Relaxed point defects in ZnGa26N27 (F-43m)

Each is one defect in a periodic cell, named by the atoms that it adds and removes. Nearby atoms may have rearranged, and its site needn't be the most stable one. Unless it was free, the lattice is the bulk crystal's, which may come from another functional.

One N vacancy (Ga26N26Zn), relaxed in r2SCAN:
53
Lattice="6.7505 0 -6.7505 -6.7505 -6.7505 0 0 6.7505 -6.7505" pbc="T T T"
Ga 2.237 2.237 -13.477
Ga 4.507 4.507 -13.494
N 3.364 3.364 -12.372
N 5.6 5.6 -12.337
Ga 2.237 0.024 -11.264
Ga 0.024 2.237 -11.264
Ga 6.742 4.502 -11.259
Ga 4.502 6.742 -11.259
Ga 4.507 2.255 -11.246
Ga 2.255 4.507 -11.246
N 1.126 -1.113 -10.136
N -1.113 1.126 -10.136
N 3.364 1.128 -10.137
N 1.128 3.364 -10.137
N 5.63 3.378 -10.123
N 3.378 5.63 -10.123
Ga 0.003 0.003 -8.997
Ga 4.507 0.007 -8.994
Ga 6.742 2.242 -8.999
Ga 2.255 2.255 -8.994
Ga 0.007 4.507 -8.994
Ga 4.498 4.498 -9.003
Ga 2.242 6.742 -8.999
N 1.126 -3.386 -7.864
N -1.124 -1.124 -7.874
N 3.375 -1.125 -7.875
N -3.386 1.126 -7.864
N 1.126 1.126 -7.874
N 5.6 1.164 -7.901
N -1.125 3.375 -7.875
N 3.378 3.378 -7.871
N 1.164 5.6 -7.901
Ga 4.502 2.242 -6.759
Ga 2.242 4.502 -6.759
Ga 0.003 -2.247 -6.748
Ga -2.247 0.003 -6.748
Ga 2.254 0.004 -6.747
Ga 0.004 2.254 -6.747
N -1.113 -3.386 -5.625
N -3.386 -1.113 -5.625
N 1.126 -1.124 -5.624
N -1.124 1.126 -5.624
N 3.376 1.127 -5.623
N 1.127 3.376 -5.623
Ga -2.248 -2.248 -4.492
Ga 0.004 0.004 -4.496
Ga 2.248 2.248 -4.503
N -3.375 -3.375 -3.375
N -1.125 -1.125 -3.375
N 1.127 1.127 -3.374
Ga -2.248 -4.492 -2.248
Ga -4.492 -2.248 -2.248
Zn -0.039 -0.039 -0.039
